Relaxed structures: Fm-3m PtIn2(110) on Pnma PtSi(101)

3 cells of PtIn2(110) on 3 of PtSi(101), with [1-1-2] along [10-1]; the film is strained by +4.4% and −2.2% in the plane and −1.1% along its normal. The learned potential PET-MAD placed the film on the substrate, for up to three pairs of terminations. DFT then relaxed up to 6 Å on each side of the interface, with the rest of the substrate held and the rest of the film rigid, and the same atoms of each slab alone.

The interface (36 In, 54 Pt and 36 Si atoms), relaxed in r2SCAN+rVV10:
126
Lattice="0 8.1648 0 -10.8184 0 0 0 0 38.4" pbc="T T F"
Si -9.918 5.942 7.271
Si -6.311 5.942 7.271
Si -2.705 5.942 7.271
Pt -9.918 0.203 7.402
Pt -6.312 0.203 7.402
Pt -2.706 0.203 7.402
Pt -8.12 4.354 7.366
Pt -4.514 4.354 7.366
Pt -0.908 4.354 7.366
Si -9.919 2.577 7.932
Si -6.313 2.577 7.932
Si -2.707 2.577 7.932
Si -8.114 0.484 8.837
Si -4.508 0.484 8.837
Si -0.901 0.484 8.837
Si -8.106 5.231 9.511
Si -4.5 5.231 9.511
Si -0.893 5.231 9.511
Pt -8.121 2.79 9.765
Pt -4.515 2.79 9.765
Pt -0.909 2.79 9.765
Pt -9.908 6.804 9.793
Pt -6.302 6.804 9.793
Pt -2.696 6.804 9.793
Pt -8.108 0.395 11.288
Pt -4.502 0.395 11.288
Pt -0.896 0.395 11.288
Pt -9.922 4.449 11.348
Pt -6.316 4.449 11.348
Pt -2.71 4.449 11.348
Si -9.914 2.035 11.466
Si -6.308 2.035 11.466
Si -2.702 2.035 11.466
Si -9.917 6.823 12.168
Si -6.311 6.823 12.168
Si -2.705 6.823 12.168
Si -8.114 4.743 12.939
Si -4.508 4.743 12.939
Si -0.901 4.743 12.939
Si -8.112 1.377 13.622
Si -4.509 1.388 13.624
Si -0.889 1.384 13.629
Pt -9.904 3.021 13.802
Pt -6.32 3.025 13.804
Pt -2.694 3.027 13.801
Pt -8.108 7.141 13.773
Pt -4.514 7.139 13.757
Pt -0.901 7.145 13.764
Pt -2.719 0.636 15.31
Pt -8.126 4.795 15.321
Pt -4.506 4.787 15.307
Pt -0.877 4.779 15.315
Pt -9.894 0.65 15.372
Pt -6.304 0.659 15.35
Si -9.941 6.405 15.636
Si -6.307 6.385 15.574
Si -2.681 6.354 15.575
Si -9.926 3.013 16.229
Si -6.294 2.998 16.214
Si -2.702 2.99 16.218
Si -4.457 0.928 17.138
Si -0.919 0.912 17.106
Si -8.135 0.976 17.202
Pt -0.914 3.245 17.711
Pt -4.511 3.321 17.716
Pt -8.088 3.38 17.688
Si -8.148 5.789 17.701
Pt -6.318 7.414 17.735
Pt -2.642 7.377 17.703
Si -4.498 5.772 17.8
Pt -9.961 7.365 17.829
Si -0.853 5.684 17.964
Pt -8.185 1.336 19.634
In -5.409 1.674 19.808
In -0.109 1.639 19.872
Pt -4.498 7.094 19.932
In -8.956 4.175 20.096
In -3.558 4.306 20.07
Pt -0.843 4.504 20.153
In -7.234 7.043 20.242
In -1.804 7.081 20.277
In -8.987 0.267 22.163
In -3.71 0.289 22.23
In -7.238 2.869 22.189
Pt -4.523 2.913 22.17
In -5.315 5.636 22.2
Pt -0.887 0.401 22.26
In -1.762 2.995 22.28
Pt -8.09 5.559 22.251
In -10.796 5.809 22.342
Pt -8.112 1.567 24.449
In -3.656 4.343 24.447
In -7.265 7.048 24.424
In -1.794 7.065 24.439
In -5.389 1.547 24.458
In -0.021 1.684 24.502
In -8.987 4.24 24.474
Pt -0.921 4.376 24.492
Pt -4.526 7.014 24.457
In -8.991 0.21 26.674
Pt -0.913 0.239 26.675
In -3.655 0.267 26.674
In -1.779 2.931 26.674
In -7.261 2.988 26.674
Pt -4.52 2.96 26.675
Pt -8.126 5.682 26.675
In -5.385 5.653 26.674
In -0.049 5.71 26.674
Pt -8.126 1.599 28.941
In -5.399 1.557 28.876
In -0.036 1.641 28.878
In -9.005 4.278 28.876
Pt -0.914 4.32 28.941
In -3.642 4.362 28.878
Pt -4.52 7.042 28.941
In -1.793 7 28.876
In -7.248 7.084 28.878
Pt -0.913 0.237 31.016
Pt -4.519 2.958 31.016
Pt -8.125 5.68 31.016
In -9.017 0.132 31.131
In -3.629 0.344 31.128
In -1.805 2.853 31.131
In -7.235 3.066 31.128
In -5.411 5.575 31.131
In -0.023 5.787 31.128

The strained slab of Fm-3m PtIn2(110) alone (36 In and 18 Pt atoms), relaxed in r2SCAN+rVV10:
54
Lattice="0 8.1648 0 -10.8184 0 0 0 0 25.6" pbc="T T F"
In -5.391 1.489 7.204
In -0.024 1.657 7.205
In -8.997 4.211 7.204
In -3.63 4.378 7.205
In -1.785 6.932 7.204
In -7.236 7.1 7.205
Pt -8.117 1.573 7.372
Pt -0.905 4.295 7.372
Pt -4.511 7.016 7.372
Pt -0.905 0.212 9.409
Pt -4.511 2.934 9.409
Pt -8.117 5.655 9.409
In -8.989 0.169 9.503
In -3.639 0.256 9.503
In -1.777 2.891 9.503
In -7.246 2.978 9.503
In -5.383 5.612 9.503
In -0.033 5.699 9.503
In -5.39 1.543 11.691
Pt -8.117 1.573 11.709
In -0.027 1.604 11.691
In -8.996 4.265 11.691
In -3.633 4.326 11.691
Pt -0.905 4.295 11.709
In -7.239 7.047 11.691
Pt -4.511 7.017 11.709
In -1.784 6.987 11.691
In -8.982 0.184 13.908
In -3.646 0.241 13.907
Pt -0.904 0.213 13.908
Pt -4.511 2.935 13.908
In -1.77 2.906 13.908
In -7.252 2.963 13.907
In -5.376 5.627 13.908
Pt -8.117 5.657 13.908
In -0.04 5.684 13.907
In -5.39 1.531 16.109
In -0.027 1.615 16.111
In -8.996 4.253 16.109
In -3.633 4.337 16.111
In -1.784 6.974 16.109
In -7.239 7.058 16.111
Pt -8.117 1.573 16.174
Pt -0.905 4.295 16.174
Pt -4.511 7.016 16.174
Pt -0.904 0.212 18.249
Pt -4.51 2.933 18.249
Pt -8.116 5.655 18.249
In -9.008 0.106 18.364
In -3.62 0.319 18.362
In -1.796 2.828 18.364
In -7.226 3.04 18.362
In -5.402 5.549 18.364
In -0.014 5.762 18.362
